Relaxed structures: F-43m GaAs(111)B on R3m Sb2TeSe2(0001)

4 cells of GaAs(111)B on 4 of Sb2TeSe2(0001), with [01-1] along [1-210]; the film is strained by +3.0% and +3.0% in the plane and −1.2% along its normal. The learned potential PET-MAD placed the film on the substrate, for up to three pairs of terminations. DFT then relaxed up to 6 Å on each side of the interface, with the rest of the substrate held and the rest of the film rigid, and the same atoms of each slab alone.

The interface (28 As, 28 Ga, 24 Sb, 24 Se and 12 Te atoms), relaxed in r2SCAN+rVV10:
116
Lattice="8.227 0 0 -4.1135 7.1247 0 0 0 64" pbc="T T F"
Se 0.005 2.375 7.274
Se 4.119 2.375 7.274
Se -2.052 5.937 7.274
Se 2.062 5.937 7.274
Sb 0.002 -0.001 8.769
Sb 4.116 -0.001 8.769
Sb -2.054 3.562 8.769
Sb 2.059 3.562 8.769
Se 2.062 1.19 10.6
Se 6.176 1.19 10.6
Se 0.006 4.752 10.6
Se 4.119 4.752 10.6
Sb 0 2.375 12.449
Sb 4.113 2.375 12.449
Sb -2.057 5.937 12.449
Sb 2.057 5.937 12.449
Te 0 0 14.218
Te 4.114 0 14.218
Te -2.057 3.562 14.218
Te 2.057 3.562 14.218
Se 2.057 1.188 17.207
Se 6.17 1.188 17.207
Se 0 4.75 17.207
Se 4.114 4.75 17.207
Sb 0 2.375 18.713
Sb 4.113 2.375 18.713
Sb -2.057 5.937 18.713
Sb 2.057 5.937 18.713
Se 0 0 20.52
Se 4.114 0 20.52
Se -2.057 3.562 20.52
Se 2.057 3.562 20.52
Sb 2.057 1.188 22.368
Sb 6.17 1.188 22.368
Sb 0 4.75 22.368
Sb 4.114 4.75 22.368
Te 0 2.375 24.137
Te 4.113 2.375 24.137
Te -2.057 5.937 24.137
Te 2.057 5.937 24.137
Se 0 0 27.125
Se 4.114 0 27.125
Se -2.057 3.562 27.125
Se 2.057 3.562 27.125
Sb 2.057 1.188 28.632
Sb 6.17 1.188 28.632
Sb 0 4.75 28.632
Sb 4.114 4.75 28.632
Se 2.067 5.928 30.419
Se -0.021 2.386 30.494
Se 4.153 2.36 30.507
Se -2.025 5.907 30.509
Sb -2.043 3.554 31.838
Sb 2.083 3.523 32.526
Sb -4.066 7.123 32.532
Sb 0.027 7.112 32.493
Te 6.197 1.27 34.229
Te -0.062 4.685 34.217
Te 2.089 1.171 34.322
Te 4.199 4.701 34.252
Ga 2.056 5.932 35.307
As -0.039 2.372 37.016
As 4.092 2.375 37.018
As -2.091 5.918 37.021
As 2.022 5.932 37.635
Ga 6.143 3.553 37.905
Ga 0.101 0.068 37.966
Ga 3.942 0.074 37.959
Ga 2.028 3.403 37.961
As 4.054 0.008 40.431
As 8.195 0.009 40.435
As 2.011 3.548 40.432
As 6.124 3.563 40.393
Ga 2.009 1.19 41.187
Ga 6.122 1.19 41.187
Ga -0.048 4.752 41.187
Ga 4.065 4.752 41.187
As 2.008 1.19 43.637
As 6.122 1.19 43.637
As -0.048 4.752 43.637
As 4.065 4.752 43.637
Ga -0.048 2.377 44.41
Ga 4.065 2.377 44.41
Ga -2.105 5.939 44.41
Ga 2.009 5.939 44.41
As -0.048 2.377 46.86
As 4.065 2.377 46.86
As -2.105 5.939 46.86
As 2.008 5.939 46.86
Ga 4.065 0.002 47.633
Ga 8.179 0.002 47.633
Ga 2.009 3.564 47.633
Ga 6.122 3.564 47.633
As 4.065 0.002 50.083
As 8.179 0.002 50.083
As 2.008 3.565 50.083
As 6.122 3.565 50.083
Ga 2.009 1.19 50.857
Ga 6.122 1.19 50.857
Ga -0.048 4.752 50.857
Ga 4.065 4.752 50.857
As 2.015 1.187 53.301
As 6.121 1.187 53.301
As -0.045 4.757 53.3
As 4.068 4.752 53.296
Ga -0.045 2.378 54.051
Ga 4.068 2.373 54.12
Ga -2.099 5.94 54.118
Ga 2.01 5.941 54.119
As -0.044 2.372 56.547
As 4.069 2.133 56.607
As -1.893 6.054 56.606
As 1.804 6.055 56.606
Ga 2.176 3.653 56.681
Ga 5.965 3.651 56.678
Ga 4.07 6.937 56.68

The strained slab of F-43m GaAs(111)B alone (28 As and 28 Ga atoms), relaxed in r2SCAN+rVV10:
56
Lattice="8.227 0 0 -4.1135 7.1247 0 0 0 34.56" pbc="T T F"
Ga 6.19 1.146 6.925
As -2.062 5.91 7.861
As -0.118 2.282 8.145
As 4.25 2.265 8.141
As 2.053 6.04 8.145
Ga 2.066 3.527 8.57
Ga -2.056 3.703 8.964
Ga -3.975 7.015 8.97
Ga -0.147 7.007 8.964
As 2.057 3.531 11.171
As 6.166 3.539 11.394
As -0.008 7.094 11.394
As 4.113 7.094 11.4
Ga 2.05 1.16 12.107
Ga 6.164 1.16 12.107
Ga -0.007 4.723 12.107
Ga 4.107 4.723 12.107
As 2.05 1.16 14.556
As 6.163 1.16 14.556
As -0.007 4.723 14.556
As 4.107 4.723 14.556
Ga -0.007 2.348 15.33
Ga 4.107 2.348 15.33
Ga -2.063 5.91 15.33
Ga 2.05 5.91 15.33
As -0.007 2.348 17.78
As 4.107 2.348 17.78
As -2.063 5.91 17.78
As 2.05 5.91 17.78
Ga 2.05 3.535 18.553
Ga 6.164 3.535 18.553
Ga -0.007 7.098 18.553
Ga 4.107 7.098 18.553
As 2.05 3.535 21.003
As 6.163 3.535 21.003
As -0.007 7.098 21.003
As 4.107 7.098 21.003
Ga 2.05 1.16 21.776
Ga 6.164 1.16 21.776
Ga -0.007 4.723 21.776
Ga 4.107 4.723 21.776
As 2.056 1.157 24.221
As 6.163 1.158 24.221
As -0.003 4.727 24.22
As 4.109 4.722 24.216
Ga -0.003 2.349 24.971
Ga 4.109 2.344 25.04
Ga -2.057 5.911 25.038
Ga 2.051 5.912 25.039
As 4.11 2.103 27.527
As -0.002 2.342 27.466
As -1.852 6.024 27.526
As 1.845 6.025 27.526
Ga 2.217 3.623 27.601
Ga 6.007 3.622 27.598
Ga 4.111 6.908 27.6

The interface (28 As, 28 Ga, 24 Sb, 24 Se and 12 Te atoms), relaxed in r2SCAN+rVV10:
116
Lattice="8.227 0 0 -4.1135 7.1247 0 0 0 67.2" pbc="T T F"
Se 0.005 2.375 7.215
Se 4.119 2.375 7.215
Se -2.052 5.937 7.215
Se 2.062 5.937 7.215
Sb 0.002 -0.001 8.711
Sb 4.116 -0.001 8.711
Sb -2.054 3.562 8.711
Sb 2.059 3.562 8.711
Se 2.062 1.19 10.541
Se 6.176 1.19 10.541
Se 0.006 4.752 10.541
Se 4.119 4.752 10.541
Sb 0 2.375 12.39
Sb 4.113 2.375 12.39
Sb -2.057 5.937 12.39
Sb 2.057 5.937 12.39
Te 0 0 14.159
Te 4.114 0 14.159
Te -2.057 3.562 14.159
Te 2.057 3.562 14.159
Se 2.057 1.188 17.148
Se 6.17 1.188 17.148
Se 0 4.75 17.148
Se 4.114 4.75 17.148
Sb 0 2.375 18.655
Sb 4.113 2.375 18.655
Sb -2.057 5.937 18.655
Sb 2.057 5.937 18.655
Se 0 0 20.461
Se 4.114 0 20.461
Se -2.057 3.562 20.461
Se 2.057 3.562 20.461
Sb 2.057 1.188 22.309
Sb 6.17 1.188 22.309
Sb 0 4.75 22.309
Sb 4.114 4.75 22.309
Te 0 2.375 24.078
Te 4.113 2.375 24.078
Te -2.057 5.937 24.078
Te 2.057 5.937 24.078
Se 0 0 27.067
Se 4.114 0 27.067
Se -2.057 3.562 27.067
Se 2.057 3.562 27.067
Sb 2.057 1.188 28.573
Sb 6.17 1.188 28.573
Sb 0 4.75 28.573
Sb 4.114 4.75 28.573
Se -0.016 2.384 30.394
Se 4.13 2.385 30.388
Se -2.058 5.918 30.389
Se 2.058 5.937 30.372
Sb -2.054 3.559 32.222
Sb 0.004 7.124 32.24
Sb 2.059 3.561 32.254
Sb -4.113 7.123 32.255
Te 2.05 1.192 34.015
Te 6.16 1.176 34.012
Te 0.004 4.765 34.01
Te 4.095 4.761 34.023
As -0.071 2.421 36.876
As 4.147 2.417 36.865
As -2.072 5.894 36.866
Ga 0.471 0.296 37.92
Ga 3.59 0.307 37.923
Ga 2.041 3.014 37.92
Ga 6.147 3.58 37.88
As 4.117 0.002 40.298
As 8.181 0.004 40.3
As 2.034 3.607 40.3
As 6.146 3.581 40.325
Ga 2.034 1.205 41.065
Ga 6.146 1.227 41.069
Ga -0.042 4.757 41.069
Ga 4.106 4.759 41.071
As 2.026 1.209 43.53
As 6.139 1.209 43.53
As -0.031 4.771 43.53
As 4.083 4.771 43.53
Ga -0.031 2.396 44.304
Ga 4.083 2.396 44.304
Ga -2.087 5.959 44.304
Ga 2.026 5.959 44.304
As -0.031 2.396 46.753
As 4.083 2.396 46.753
As -2.088 5.959 46.753
As 2.026 5.959 46.753
Ga 4.083 0.021 47.527
Ga 8.196 0.021 47.527
Ga 2.026 3.584 47.527
Ga 6.139 3.584 47.527
As 4.083 0.021 49.976
As 8.196 0.021 49.976
As 2.026 3.584 49.976
As 6.139 3.584 49.976
Ga 2.026 1.209 50.75
Ga 6.139 1.209 50.75
Ga -0.031 4.771 50.75
Ga 4.083 4.771 50.75
As 2.026 1.209 53.2
As 6.139 1.209 53.2
As -0.031 4.771 53.2
As 4.083 4.771 53.2
Ga -0.031 2.396 53.945
Ga 4.083 2.394 53.949
Ga -2.087 5.96 53.944
Ga 2.023 5.96 53.951
As 4.088 2.266 56.477
As -0.026 2.391 56.519
As -1.977 6.016 56.468
As 1.924 6.015 56.484
Ga 2.102 3.616 56.794
Ga 6.074 3.621 56.785
Ga 4.09 7.06 56.794
Ga 4.083 0.015 57.73
As 4.008 0.008 59.994

The strained slab of F-43m GaAs(111)B alone (28 As and 28 Ga atoms), relaxed in r2SCAN+rVV10:
56
Lattice="8.227 0 0 -4.1135 7.1247 0 0 0 38.4" pbc="T T F"
As -0.061 2.415 7.66
As 4.164 2.405 7.66
As -2.054 5.885 7.66
Ga 0.489 0.291 8.7
Ga 3.612 0.294 8.707
Ga 2.053 3 8.699
Ga 6.162 3.571 8.696
As 2.045 3.608 11.083
As 6.158 3.574 11.133
As 0.021 7.117 11.089
As 4.072 7.118 11.083
Ga 2.044 1.199 11.85
Ga 6.159 1.221 11.863
Ga -0.031 4.75 11.863
Ga 4.118 4.751 11.863
As 2.039 1.201 14.321
As 6.153 1.201 14.321
As -0.018 4.763 14.321
As 4.096 4.763 14.321
Ga -0.017 2.388 15.094
Ga 4.096 2.388 15.094
Ga -2.074 5.951 15.094
Ga 2.039 5.951 15.094
As -0.018 2.389 17.544
As 4.096 2.389 17.544
As -2.074 5.951 17.544
As 2.039 5.951 17.544
Ga 4.096 0.014 18.317
Ga 8.21 0.014 18.317
Ga 2.039 3.576 18.317
Ga 6.153 3.576 18.317
As 4.096 0.014 20.767
As 8.209 0.014 20.767
As 2.039 3.576 20.767
As 6.153 3.576 20.767
Ga 2.039 1.201 21.541
Ga 6.153 1.201 21.541
Ga -0.017 4.763 21.541
Ga 4.096 4.763 21.541
As 2.039 1.201 23.99
As 6.153 1.201 23.99
As -0.018 4.763 23.99
As 4.096 4.763 23.99
Ga -0.018 2.389 24.736
Ga 4.096 2.386 24.739
Ga -2.074 5.952 24.735
Ga 2.036 5.953 24.742
As 4.102 2.259 27.267
As -0.013 2.383 27.309
As -1.964 6.008 27.259
As 1.937 6.007 27.274
Ga 2.115 3.608 27.584
Ga 6.087 3.613 27.576
Ga 4.103 7.052 27.584
Ga 4.096 0.008 28.52
As 4.022 0 30.785
